Relaxed structures: P6/mmm MgB2(0001) on P21/m Bi2In4S9(001)

11 cells of MgB2(0001) on 2 of Bi2In4S9(001), with [5-4-10] along [010]; the film is strained by +2.0% and −4.5% in the plane and +0.5% along its normal. The learned potential PET-MAD placed the film on the substrate, for up to three pairs of terminations. DFT then relaxed up to 6 Å on each side of the interface, with the rest of the substrate held and the rest of the film rigid, and the same atoms of each slab alone.

The interface (88 B, 16 Bi, 32 In, 44 Mg and 72 S atoms), relaxed in r2SCAN+rVV10:
252
Lattice="7.8496 0 0 0 11.127 0 0 0 64" pbc="T T F"
Bi 0.971 10.991 7.572
Bi 4.895 10.991 7.572
S 2.934 1.51 7.933
S 6.859 1.51 7.933
S 0.973 10.216 9.936
S 4.897 10.216 9.936
In 2.935 0.742 10.838
In 6.86 0.742 10.838
S 0.974 2.454 10.859
S 4.899 2.454 10.859
In 0.979 3.542 13.029
In 4.904 3.542 13.029
S 2.941 10.638 12.996
S 6.866 10.638 12.996
S 2.941 4.879 13.694
S 6.866 4.879 13.694
S 0.98 8.017 14.611
S 4.905 8.017 14.611
In 0.979 10.613 14.624
In 4.904 10.613 14.624
S 0.981 2.07 15.057
S 4.906 2.07 15.057
In 2.944 3.542 16.082
In 6.868 3.542 16.082
Bi 2.944 7.698 16.387
Bi 6.868 7.698 16.387
S 2.944 10.344 16.562
S 6.868 10.344 16.562
S 0.981 5.108 16.904
S 4.906 5.108 16.904
S 2.944 2.372 18.363
S 6.868 2.372 18.363
S 0.981 8.262 18.705
S 4.906 8.262 18.705
Bi 0.981 10.908 18.88
Bi 4.906 10.908 18.88
In 0.981 3.938 19.186
In 4.906 3.938 19.186
S 2.944 5.41 20.21
S 6.868 5.41 20.21
In 2.944 7.962 20.598
In 6.868 7.962 20.598
S 2.944 10.596 20.681
S 6.868 10.596 20.681
S 0.981 2.639 21.535
S 4.906 2.639 21.535
S 0.981 7.976 22.204
S 4.906 7.976 22.204
In 2.944 3.929 22.323
In 6.868 3.929 22.323
Bi 0.981 10.96 24.077
Bi 4.906 10.96 24.077
S 2.944 1.674 24.423
S 6.868 1.674 24.423
S 2.944 5.205 24.408
S 6.868 5.205 24.408
In 0.981 6.854 24.45
In 4.906 6.854 24.45
S 2.944 8.853 24.8
S 6.868 8.853 24.8
S 0.981 10.969 26.666
S 4.906 10.969 26.666
In 2.944 1.841 27.016
In 6.868 1.841 27.016
S 0.981 7.021 27.043
S 4.906 7.021 27.043
S 0.981 3.49 27.058
S 4.906 3.49 27.058
Bi 2.944 8.863 27.388
Bi 6.868 8.863 27.388
In 0.981 4.766 29.142
In 4.906 4.766 29.142
S 2.944 0.719 29.261
S 6.868 0.719 29.261
S 2.944 6.057 29.931
S 6.868 6.057 29.931
S 0.981 9.226 30.784
S 4.906 9.226 30.784
In 0.981 0.733 30.868
In 4.906 0.733 30.868
S 0.981 3.285 31.256
S 4.906 3.285 31.256
In 2.944 4.758 32.28
In 6.868 4.758 32.28
Bi 2.944 8.914 32.586
Bi 6.868 8.914 32.586
S 2.944 0.433 32.761
S 6.868 0.433 32.761
S 0.981 6.323 33.103
S 4.906 6.323 33.103
S 2.944 3.588 34.561
S 6.868 3.588 34.561
S 0.981 9.478 34.903
S 4.906 9.478 34.903
Bi 0.981 0.997 35.079
Bi 4.906 0.997 35.079
In 0.981 5.153 35.384
In 4.906 5.153 35.384
S 2.947 6.681 36.391
S 6.868 6.686 36.393
In 2.945 9.263 36.844
In 6.876 9.261 36.85
S 2.944 0.714 36.86
S 6.87 0.711 36.862
S 0.974 3.731 37.688
S 4.919 3.742 37.698
In 2.94 5.05 38.311
In 6.878 5.077 38.332
S 0.991 9.379 38.553
S 4.908 9.42 38.557
In 4.896 7.736 40.284
S 2.951 6.18 40.441
In 1.01 7.751 40.357
S 6.874 6.24 40.454
Bi 3.801 0.738 41.947
Bi 6.878 0.708 41.958
S 4.971 4.486 42.693
S 0.915 4.939 42.705
S 4.803 8.086 42.711
S 1.182 8.599 42.665
Mg 6.895 4.863 44.223
Mg 3.25 9.105 44.221
Mg 4.836 2.803 44.304
Mg 4.153 6.019 44.281
Mg 1.238 6.806 44.304
Mg 0.417 10.158 44.327
Mg 7.669 1.928 44.442
Mg 2.076 3.894 44.402
Mg 5.491 11.018 44.394
Mg 2.682 0.911 44.514
Mg 6.319 8.002 44.475
B 7.469 6.595 46.036
B 2.886 7.338 46.001
B 7.16 0.256 46.136
B 1.01 0.544 46.086
B 4.33 1.257 46.127
B 6.024 1.552 46.113
B 1.468 2.287 46.067
B 3.197 2.587 46.095
B 6.46 3.298 46.077
B 0.329 3.592 46.09
B 3.626 4.302 46.107
B 5.332 4.589 46.109
B 0.75 5.299 46.105
B 2.478 5.599 46.055
B 5.738 6.307 46.052
B 4.6 7.62 46.062
B 0.049 8.346 46.072
B 1.745 8.632 46.053
B 5.008 9.341 46.063
B 6.734 9.653 46.075
B 2.153 10.346 46.052
B 3.876 10.647 46.075
Mg 1.256 6.97 47.841
Mg 6.244 7.977 47.85
Mg 3.387 8.987 47.848
Mg 2.675 0.899 47.859
Mg 7.671 1.917 47.863
Mg 4.823 2.926 47.865
Mg 1.969 3.944 47.861
Mg 6.964 4.949 47.861
Mg 4.107 5.962 47.852
Mg 0.532 10.006 47.857
Mg 5.523 11.014 47.866
B 7.194 0.227 49.596
B 1.018 0.563 49.595
B 4.34 1.239 49.596
B 6.013 1.574 49.595
B 1.485 2.25 49.596
B 3.158 2.586 49.595
B 6.48 3.262 49.596
B 0.304 3.597 49.595
B 3.626 4.273 49.596
B 5.299 4.609 49.595
B 0.772 5.285 49.596
B 2.445 5.62 49.595
B 5.767 6.296 49.596
B 7.44 6.632 49.595
B 2.912 7.308 49.596
B 4.585 7.643 49.595
B 0.058 8.319 49.596
B 1.731 8.655 49.595
B 5.053 9.331 49.596
B 6.726 9.666 49.595
B 2.199 10.343 49.596
B 3.872 10.678 49.595
Mg 2.678 0.901 51.349
Mg 7.673 1.912 51.349
Mg 4.819 2.924 51.349
Mg 1.964 3.935 51.349
Mg 6.96 4.947 51.349
Mg 4.105 5.958 51.349
Mg 1.251 6.97 51.349
Mg 6.246 7.981 51.349
Mg 3.392 8.993 51.349
Mg 0.537 10.005 51.349
Mg 5.532 11.016 51.349
B 7.195 0.227 53.067
B 1.017 0.561 53.069
B 4.34 1.238 53.067
B 6.012 1.572 53.069
B 1.486 2.25 53.067
B 3.158 2.584 53.069
B 6.481 3.262 53.067
B 0.303 3.595 53.069
B 3.627 4.273 53.067
B 5.299 4.607 53.069
B 0.772 5.285 53.067
B 2.444 5.619 53.069
B 5.768 6.296 53.067
B 7.439 6.63 53.069
B 2.913 7.308 53.067
B 4.585 7.642 53.069
B 0.059 8.319 53.067
B 1.731 8.653 53.069
B 5.054 9.331 53.067
B 6.726 9.665 53.069
B 2.2 10.342 53.067
B 3.872 10.676 53.069
Mg 2.675 0.905 54.816
Mg 7.671 1.916 54.816
Mg 4.816 2.928 54.816
Mg 1.962 3.939 54.816
Mg 6.957 4.951 54.816
Mg 4.103 5.963 54.816
Mg 1.248 6.974 54.816
Mg 6.243 7.986 54.816
Mg 3.389 8.997 54.816
Mg 0.535 10.009 54.816
Mg 5.53 11.02 54.816
B 7.171 0.248 56.528
B 1.042 0.557 56.526
B 4.316 1.259 56.528
B 6.037 1.569 56.526
B 1.462 2.271 56.528
B 3.183 2.58 56.526
B 6.457 3.282 56.528
B 0.329 3.592 56.526
B 3.603 4.294 56.528
B 5.324 4.604 56.526
B 0.748 5.305 56.528
B 2.47 5.615 56.526
B 5.744 6.317 56.528
B 7.465 6.627 56.526
B 2.889 7.329 56.528
B 4.61 7.638 56.526
B 0.035 8.34 56.528
B 1.756 8.65 56.526
B 5.03 9.351 56.528
B 6.751 9.661 56.526
B 2.176 10.363 56.528
B 3.897 10.673 56.526

The strained slab of P6/mmm MgB2(0001) alone (88 B and 44 Mg atoms), relaxed in r2SCAN+rVV10:
132
Lattice="7.8496 0 0 0 11.127 0 0 0 25.6" pbc="T T F"
Mg 2.681 0.896 6.562
Mg 7.676 1.907 6.562
Mg 4.821 2.919 6.562
Mg 1.967 3.93 6.562
Mg 6.962 4.942 6.562
Mg 4.108 5.954 6.562
Mg 1.253 6.965 6.562
Mg 6.248 7.977 6.562
Mg 3.394 8.988 6.562
Mg 0.54 10 6.562
Mg 5.535 11.011 6.562
B 7.173 0.244 8.357
B 1.042 0.535 8.357
B 4.319 1.256 8.357
B 6.038 1.547 8.357
B 1.464 2.267 8.357
B 3.183 2.559 8.357
B 6.459 3.279 8.357
B 0.329 3.571 8.357
B 3.606 4.29 8.357
B 5.324 4.582 8.357
B 0.751 5.302 8.357
B 2.47 5.593 8.357
B 5.746 6.314 8.357
B 7.465 6.605 8.357
B 2.891 7.325 8.357
B 4.61 7.616 8.357
B 0.037 8.337 8.357
B 1.756 8.628 8.357
B 5.032 9.348 8.357
B 6.751 9.64 8.357
B 2.179 10.36 8.357
B 3.897 10.651 8.357
Mg 2.681 0.896 10.144
Mg 7.676 1.907 10.144
Mg 4.822 2.919 10.144
Mg 1.967 3.931 10.144
Mg 6.962 4.942 10.144
Mg 4.108 5.954 10.144
Mg 1.253 6.965 10.144
Mg 6.249 7.977 10.144
Mg 3.394 8.988 10.144
Mg 0.54 10 10.144
Mg 5.535 11.011 10.144
B 7.196 0.223 11.897
B 1.02 0.558 11.897
B 4.342 1.234 11.897
B 6.015 1.57 11.897
B 1.487 2.246 11.897
B 3.16 2.581 11.897
B 6.482 3.257 11.897
B 0.306 3.593 11.897
B 3.628 4.269 11.897
B 5.301 4.604 11.897
B 0.774 5.28 11.897
B 2.447 5.616 11.897
B 5.769 6.292 11.897
B 7.442 6.627 11.897
B 2.914 7.303 11.897
B 4.588 7.639 11.897
B 0.06 8.315 11.897
B 1.733 8.65 11.897
B 5.055 9.326 11.897
B 6.728 9.662 11.897
B 2.201 10.338 11.897
B 3.874 10.674 11.897
Mg 2.68 0.896 13.651
Mg 7.675 1.908 13.651
Mg 4.821 2.919 13.651
Mg 1.966 3.931 13.651
Mg 6.962 4.942 13.651
Mg 4.107 5.954 13.651
Mg 1.253 6.965 13.651
Mg 6.248 7.977 13.651
Mg 3.394 8.989 13.651
Mg 0.539 10 13.651
Mg 5.534 11.012 13.651
B 7.197 0.223 15.369
B 1.019 0.556 15.371
B 4.342 1.234 15.369
B 6.014 1.568 15.371
B 1.488 2.245 15.369
B 3.16 2.579 15.371
B 6.483 3.257 15.369
B 0.305 3.591 15.371
B 3.629 4.269 15.369
B 5.301 4.603 15.371
B 0.774 5.28 15.369
B 2.446 5.614 15.371
B 5.769 6.292 15.369
B 7.441 6.626 15.371
B 2.915 7.303 15.369
B 4.587 7.637 15.371
B 0.061 8.315 15.369
B 1.733 8.649 15.371
B 5.056 9.326 15.369
B 6.728 9.66 15.371
B 2.201 10.338 15.369
B 3.873 10.672 15.371
Mg 2.677 0.9 17.118
Mg 7.673 1.912 17.118
Mg 4.818 2.923 17.118
Mg 1.964 3.935 17.118
Mg 6.959 4.947 17.118
Mg 4.105 5.958 17.118
Mg 1.25 6.97 17.118
Mg 6.245 7.981 17.118
Mg 3.391 8.993 17.118
Mg 0.537 10.004 17.118
Mg 5.532 11.016 17.118
B 7.173 0.243 18.83
B 1.044 0.553 18.828
B 4.318 1.255 18.83
B 6.04 1.564 18.828
B 1.464 2.266 18.83
B 3.185 2.576 18.828
B 6.459 3.278 18.83
B 0.331 3.587 18.828
B 3.605 4.289 18.83
B 5.326 4.599 18.828
B 0.75 5.301 18.83
B 2.471 5.611 18.828
B 5.746 6.312 18.83
B 7.467 6.622 18.828
B 2.891 7.324 18.83
B 4.612 7.634 18.828
B 0.037 8.335 18.83
B 1.758 8.645 18.828
B 5.032 9.347 18.83
B 6.753 9.657 18.828
B 2.178 10.359 18.83
B 3.899 10.668 18.828

The interface (88 B, 16 Bi, 32 In, 44 Mg and 72 S atoms), relaxed in r2SCAN+rVV10:
252
Lattice="7.8496 0 0 0 11.127 0 0 0 60.48" pbc="T T F"
S 2.934 2.212 7.771
S 6.859 2.212 7.771
S 0.987 8.761 8.286
S 4.912 8.761 8.286
In 0.974 3.622 8.653
In 4.898 3.622 8.653
S 2.939 5.414 9.069
S 6.864 5.414 9.069
Bi 0.988 0.069 9.186
Bi 4.913 0.069 9.186
In 2.947 7.975 9.886
In 6.872 7.975 9.886
S 2.95 10.498 10.845
S 6.874 10.498 10.845
S 0.979 2.996 11.129
S 4.903 2.996 11.129
S 0.984 7.207 11.435
S 4.908 7.207 11.435
In 2.941 4.548 11.514
In 6.866 4.548 11.514
Bi 0.981 10.96 13.56
Bi 4.906 10.96 13.56
S 2.944 1.674 13.905
S 6.868 1.674 13.905
S 2.944 5.205 13.89
S 6.868 5.205 13.89
In 0.981 6.854 13.932
In 4.906 6.854 13.932
S 2.944 8.853 14.282
S 6.868 8.853 14.282
S 0.981 10.969 16.148
S 4.906 10.969 16.148
In 2.944 1.841 16.498
In 6.868 1.841 16.498
S 0.981 3.49 16.54
S 4.906 3.49 16.54
S 0.981 7.021 16.525
S 4.906 7.021 16.525
Bi 2.944 8.863 16.871
Bi 6.868 8.863 16.871
In 0.981 4.766 18.625
In 4.906 4.766 18.625
S 2.944 0.719 18.744
S 6.868 0.719 18.744
S 2.944 6.057 19.414
S 6.868 6.057 19.414
S 0.981 9.226 20.267
S 4.906 9.226 20.267
In 0.981 0.733 20.35
In 4.906 0.733 20.35
S 0.981 3.285 20.738
S 4.906 3.285 20.738
In 2.944 4.758 21.762
In 6.868 4.758 21.762
Bi 2.944 8.914 22.068
Bi 6.868 8.914 22.068
S 2.944 0.433 22.243
S 6.868 0.433 22.243
S 0.981 6.323 22.585
S 4.906 6.323 22.585
S 2.944 3.588 24.044
S 6.868 3.588 24.044
S 0.981 9.478 24.386
S 4.906 9.478 24.386
Bi 0.981 0.997 24.561
Bi 4.906 0.997 24.561
In 0.981 5.153 24.866
In 4.906 5.153 24.866
S 2.944 6.626 25.891
S 6.868 6.626 25.891
In 2.944 9.178 26.278
In 6.868 9.178 26.278
S 2.944 0.685 26.362
S 6.868 0.685 26.362
S 0.981 3.854 27.215
S 4.906 3.854 27.215
S 0.981 9.192 27.885
S 4.906 9.192 27.885
In 2.944 5.145 28.004
In 6.868 5.145 28.004
Bi 0.981 1.049 29.758
Bi 4.906 1.049 29.758
S 2.944 2.89 30.103
S 6.868 2.89 30.103
S 2.944 6.421 30.089
S 6.868 6.421 30.089
In 0.981 8.07 30.131
In 4.906 8.07 30.131
S 2.944 10.069 30.481
S 6.868 10.069 30.481
S 0.981 1.058 32.346
S 4.906 1.058 32.346
In 2.944 3.057 32.696
In 6.868 3.057 32.696
S 0.981 4.706 32.738
S 4.906 4.706 32.738
S 0.981 8.237 32.724
S 4.906 8.237 32.724
Bi 2.944 10.078 33.069
Bi 6.868 10.078 33.069
In 1.072 6.214 34.656
In 4.931 6.165 34.703
S 2.835 1.862 34.918
S 6.799 1.895 34.935
S 3.004 7.332 35.638
S 6.929 7.183 35.724
S 4.968 10.612 36.414
In 0.841 2.028 36.534
In 4.767 1.966 36.465
S 1.06 10.686 36.6
S 1.149 4.498 36.664
S 4.972 4.453 36.714
Bi 6.883 9.558 37.92
In 6.994 5.444 38.044
Bi 3.04 9.495 37.966
In 3.043 5.146 38.225
S 3.619 2.026 38.9
S 7.413 2.346 38.896
S 5.025 7.442 38.912
S 1.024 7.667 38.953
Mg 3.408 0.251 40.641
Mg 5.529 2.297 40.592
Mg 0.57 1.266 40.748
Mg 2.713 3.37 40.726
Mg 7.669 4.292 40.655
Mg 4.837 5.462 40.696
Mg 6.981 7.377 40.683
Mg 1.986 6.368 40.776
Mg 1.27 9.382 40.759
Mg 6.276 10.41 40.767
Mg 4.11 8.444 40.862
B 5.055 0.671 42.332
B 1.045 2.975 42.344
B 4.351 3.694 42.339
B 6.043 3.985 42.313
B 1.484 4.697 42.329
B 6.755 0.965 42.371
B 2.215 1.673 42.353
B 3.908 1.975 42.373
B 7.194 2.676 42.373
B 3.194 5.008 42.373
B 6.483 5.725 42.351
B 0.323 6.022 42.373
B 3.634 6.723 42.403
B 5.334 7.033 42.426
B 0.769 7.728 42.431
B 2.461 8.044 42.424
B 5.783 8.745 42.419
B 7.468 9.041 42.391
B 2.918 9.763 42.421
B 4.611 10.077 42.396
B 0.069 10.772 42.38
B 1.769 11.078 42.365
Mg 3.412 0.314 44.148
Mg 0.552 1.323 44.148
Mg 5.553 2.328 44.141
Mg 2.701 3.332 44.142
Mg 7.69 4.348 44.137
Mg 4.835 5.363 44.151
Mg 1.977 6.37 44.159
Mg 6.976 7.383 44.169
Mg 4.122 8.398 44.17
Mg 1.27 9.408 44.165
Mg 6.267 10.42 44.156
B 5.07 0.644 45.883
B 6.744 0.979 45.883
B 2.216 1.655 45.883
B 3.889 1.991 45.883
B 7.211 2.667 45.883
B 1.035 3.002 45.883
B 4.357 3.678 45.883
B 6.03 4.014 45.883
B 1.502 4.69 45.883
B 3.176 5.025 45.883
B 6.498 5.701 45.883
B 0.321 6.037 45.883
B 3.643 6.713 45.883
B 5.316 7.048 45.883
B 0.789 7.725 45.883
B 2.462 8.06 45.883
B 5.784 8.736 45.883
B 7.457 9.072 45.883
B 2.93 9.748 45.883
B 4.603 10.083 45.883
B 0.075 10.759 45.883
B 1.748 11.095 45.883
Mg 3.409 0.306 47.638
Mg 0.554 1.317 47.638
Mg 5.55 2.329 47.638
Mg 2.695 3.34 47.638
Mg 7.69 4.352 47.638
Mg 4.836 5.363 47.638
Mg 1.982 6.375 47.638
Mg 6.977 7.386 47.638
Mg 4.122 8.398 47.638
Mg 1.268 9.41 47.638
Mg 6.263 10.421 47.638
B 5.071 0.644 49.355
B 6.743 0.978 49.357
B 2.217 1.655 49.355
B 3.889 1.989 49.357
B 7.212 2.667 49.355
B 1.034 3.001 49.357
B 4.358 3.678 49.355
B 6.03 4.012 49.357
B 1.503 4.69 49.355
B 3.175 5.024 49.357
B 6.498 5.701 49.355
B 0.321 6.035 49.357
B 3.644 6.713 49.355
B 5.316 7.047 49.357
B 0.79 7.724 49.355
B 2.462 8.058 49.357
B 5.785 8.736 49.355
B 7.457 9.07 49.357
B 2.93 9.747 49.355
B 4.602 10.081 49.357
B 0.076 10.759 49.355
B 1.748 11.093 49.357
Mg 3.406 0.31 51.104
Mg 0.552 1.321 51.104
Mg 5.547 2.333 51.104
Mg 2.693 3.345 51.104
Mg 7.688 4.356 51.104
Mg 4.833 5.368 51.104
Mg 1.979 6.379 51.104
Mg 6.974 7.391 51.104
Mg 4.12 8.402 51.104
Mg 1.266 9.414 51.104
Mg 6.261 10.425 51.104
B 5.047 0.664 52.816
B 6.768 0.974 52.814
B 2.193 1.676 52.816
B 3.914 1.985 52.814
B 7.188 2.687 52.816
B 1.06 2.997 52.814
B 4.334 3.699 52.816
B 6.055 4.008 52.814
B 1.479 4.71 52.816
B 3.2 5.02 52.814
B 6.474 5.722 52.816
B 0.346 6.032 52.814
B 3.62 6.733 52.816
B 5.341 7.043 52.814
B 0.766 7.745 52.816
B 2.487 8.055 52.814
B 5.761 8.757 52.816
B 7.482 9.066 52.814
B 2.907 9.768 52.816
B 4.628 10.078 52.814
B 0.052 10.78 52.816
B 1.773 11.089 52.814

The interface (88 B, 16 Bi, 32 In, 44 Mg and 72 S atoms), relaxed in r2SCAN+rVV10:
252
Lattice="7.8496 0 0 0 11.127 0 0 0 57.6" pbc="T T F"
S 2.934 2.212 6.536
S 6.859 2.212 6.536
S 0.987 8.761 7.051
S 4.912 8.761 7.051
In 0.974 3.622 7.418
In 4.898 3.622 7.418
S 2.939 5.414 7.834
S 6.864 5.414 7.834
Bi 0.988 0.069 7.951
Bi 4.913 0.069 7.951
In 2.947 7.975 8.652
In 6.872 7.975 8.652
S 2.95 10.498 9.61
S 6.874 10.498 9.61
S 0.979 2.996 9.894
S 4.903 2.996 9.894
S 0.984 7.207 10.2
S 4.908 7.207 10.2
In 2.941 4.548 10.279
In 6.866 4.548 10.279
Bi 0.981 10.96 12.325
Bi 4.906 10.96 12.325
S 2.944 1.674 12.671
S 6.868 1.674 12.671
S 2.944 5.205 12.656
S 6.868 5.205 12.656
In 0.981 6.854 12.698
In 4.906 6.854 12.698
S 2.944 8.853 13.048
S 6.868 8.853 13.048
S 0.981 10.969 14.914
S 4.906 10.969 14.914
In 2.944 1.841 15.263
In 6.868 1.841 15.263
S 0.981 3.49 15.306
S 4.906 3.49 15.306
S 0.981 7.021 15.291
S 4.906 7.021 15.291
Bi 2.944 8.863 15.636
Bi 6.868 8.863 15.636
In 0.981 4.766 17.39
In 4.906 4.766 17.39
S 2.944 0.719 17.509
S 6.868 0.719 17.509
S 2.944 6.057 18.179
S 6.868 6.057 18.179
S 0.981 9.226 19.032
S 4.906 9.226 19.032
In 0.981 0.733 19.116
In 4.906 0.733 19.116
S 0.981 3.285 19.504
S 4.906 3.285 19.504
In 2.944 4.758 20.528
In 6.868 4.758 20.528
Bi 2.944 8.914 20.833
Bi 6.868 8.914 20.833
S 2.944 0.433 21.008
S 6.868 0.433 21.008
S 0.981 6.323 21.35
S 4.906 6.323 21.35
S 2.944 3.588 22.809
S 6.868 3.588 22.809
S 0.981 9.478 23.151
S 4.906 9.478 23.151
Bi 0.981 0.997 23.326
Bi 4.906 0.997 23.326
In 0.981 5.153 23.632
In 4.906 5.153 23.632
S 2.944 6.626 24.656
S 6.868 6.626 24.656
In 2.944 9.178 25.044
In 6.868 9.178 25.044
S 2.944 0.685 25.127
S 6.868 0.685 25.127
S 0.981 3.854 25.98
S 4.906 3.854 25.98
S 0.981 9.192 26.65
S 4.906 9.192 26.65
In 2.944 5.145 26.77
In 6.868 5.145 26.77
Bi 0.981 1.049 28.523
Bi 4.906 1.049 28.523
S 2.944 2.89 28.869
S 6.868 2.89 28.869
S 2.944 6.421 28.854
S 6.868 6.421 28.854
In 0.981 8.07 28.896
In 4.906 8.07 28.896
S 2.944 10.069 29.246
S 6.868 10.069 29.246
S 0.981 1.058 31.112
S 4.906 1.058 31.112
In 2.944 3.057 31.462
In 6.868 3.057 31.462
S 0.981 4.706 31.504
S 4.906 4.706 31.504
S 0.981 8.237 31.489
S 4.906 8.237 31.489
Bi 2.944 10.078 31.835
Bi 6.868 10.078 31.835
In 0.961 6.069 33.526
In 4.91 6.119 33.48
S 2.902 1.923 33.663
S 6.842 1.934 33.688
S 2.944 7.149 34.504
S 6.859 7.129 34.57
S 1.076 10.368 34.827
S 4.971 10.358 34.805
In 0.955 1.741 35.227
In 4.84 1.732 35.204
S 4.799 4.301 35.515
S 0.913 4.345 35.564
Bi 3.158 9.53 36.557
Bi 7.005 9.769 36.745
In 6.735 5.284 36.806
In 2.887 5.275 36.859
S 6.735 1.42 37.156
S 2.773 1.549 37.191
S 1.159 7.506 37.346
S 5.027 7.493 37.302
B 2.44 0.55 38.844
B 5.651 1.301 38.827
B 7.565 1.689 38.895
B 2.907 2.422 38.89
B 0.752 0.295 39.021
B 4.628 2.688 38.997
B 4.272 7.384 39.049
B 6.059 7.75 38.964
B 1.48 8.449 39.036
B 5.328 10.722 39.01
B 0.033 3.378 39.07
B 1.698 3.682 39.057
B 5.006 4.33 39.078
B 6.732 4.69 39.071
B 2.178 5.332 39.105
B 3.874 5.643 39.091
B 7.151 6.37 39.061
B 1.011 6.679 39.063
B 6.461 9.461 39.131
B 0.32 9.792 39.143
B 3.627 10.382 39.05
B 3.173 8.747 39.167
Mg 4.092 0.987 40.701
Mg 1.259 2.007 40.731
Mg 6.238 3.005 40.74
Mg 3.393 4 40.786
Mg 0.521 5.014 40.782
Mg 5.518 6.036 40.762
Mg 2.658 7.04 40.78
Mg 7.678 8.089 40.773
Mg 4.824 9.088 40.784
Mg 1.969 10.103 40.794
Mg 6.959 11.111 40.755
B 0.749 0.345 42.52
B 2.469 0.634 42.502
B 5.738 1.347 42.497
B 7.461 1.643 42.504
B 2.887 2.363 42.512
B 4.605 2.65 42.515
B 0.029 3.371 42.524
B 1.75 3.665 42.535
B 5.031 4.386 42.541
B 6.739 4.674 42.54
B 2.171 5.392 42.53
B 3.889 5.689 42.528
B 7.166 6.408 42.507
B 1.035 6.702 42.526
B 4.312 7.419 42.526
B 6.031 7.716 42.519
B 1.459 8.428 42.538
B 3.175 8.723 42.531
B 6.459 9.443 42.549
B 0.321 9.736 42.549
B 3.606 10.46 42.529
B 5.318 10.749 42.53
Mg 4.101 0.991 44.303
Mg 1.247 2.002 44.303
Mg 6.242 3.014 44.303
Mg 3.388 4.026 44.303
Mg 0.533 5.037 44.303
Mg 5.528 6.049 44.303
Mg 2.674 7.06 44.303
Mg 7.669 8.072 44.303
Mg 4.815 9.083 44.303
Mg 1.96 10.095 44.303
Mg 6.955 11.106 44.303
B 0.768 0.317 46.058
B 2.441 0.653 46.057
B 5.763 1.329 46.058
B 7.436 1.664 46.057
B 2.908 2.34 46.058
B 4.582 2.676 46.057
B 0.054 3.352 46.058
B 1.727 3.688 46.057
B 5.049 4.364 46.058
B 6.722 4.699 46.057
B 2.195 5.375 46.058
B 3.868 5.711 46.057
B 7.19 6.387 46.058
B 1.014 6.722 46.057
B 4.335 7.398 46.058
B 6.009 7.734 46.057
B 1.481 8.41 46.058
B 3.154 8.745 46.057
B 6.476 9.421 46.058
B 0.3 9.757 46.057
B 3.622 10.433 46.058
B 5.295 10.768 46.057
Mg 4.1 0.993 47.763
Mg 1.246 2.005 47.763
Mg 6.241 3.017 47.763
Mg 3.387 4.028 47.763
Mg 0.532 5.04 47.763
Mg 5.527 6.051 47.763
Mg 2.673 7.063 47.763
Mg 7.668 8.074 47.763
Mg 4.814 9.086 47.763
Mg 1.96 10.097 47.763
Mg 6.955 11.109 47.763
B 0.767 0.318 49.507
B 2.44 0.653 49.505
B 5.762 1.329 49.507
B 7.435 1.665 49.505
B 2.907 2.341 49.507
B 4.581 2.676 49.505
B 0.053 3.352 49.507
B 1.726 3.688 49.505
B 5.048 4.364 49.507
B 6.722 4.699 49.505
B 2.194 5.375 49.507
B 3.867 5.711 49.505
B 7.189 6.387 49.507
B 1.013 6.722 49.505
B 4.335 7.398 49.507
B 6.008 7.734 49.505
B 1.48 8.41 49.507
B 3.154 8.745 49.505
B 6.475 9.421 49.507
B 0.299 9.757 49.505
B 3.621 10.433 49.507
B 5.295 10.769 49.505
Mg 4.1 0.992 51.183
Mg 1.246 2.003 51.183
Mg 6.241 3.015 51.183
Mg 3.387 4.027 51.183
Mg 0.532 5.038 51.183
Mg 5.527 6.05 51.183
Mg 2.673 7.061 51.183
Mg 7.668 8.073 51.183
Mg 4.814 9.084 51.183
Mg 1.96 10.096 51.183
Mg 6.955 11.107 51.183
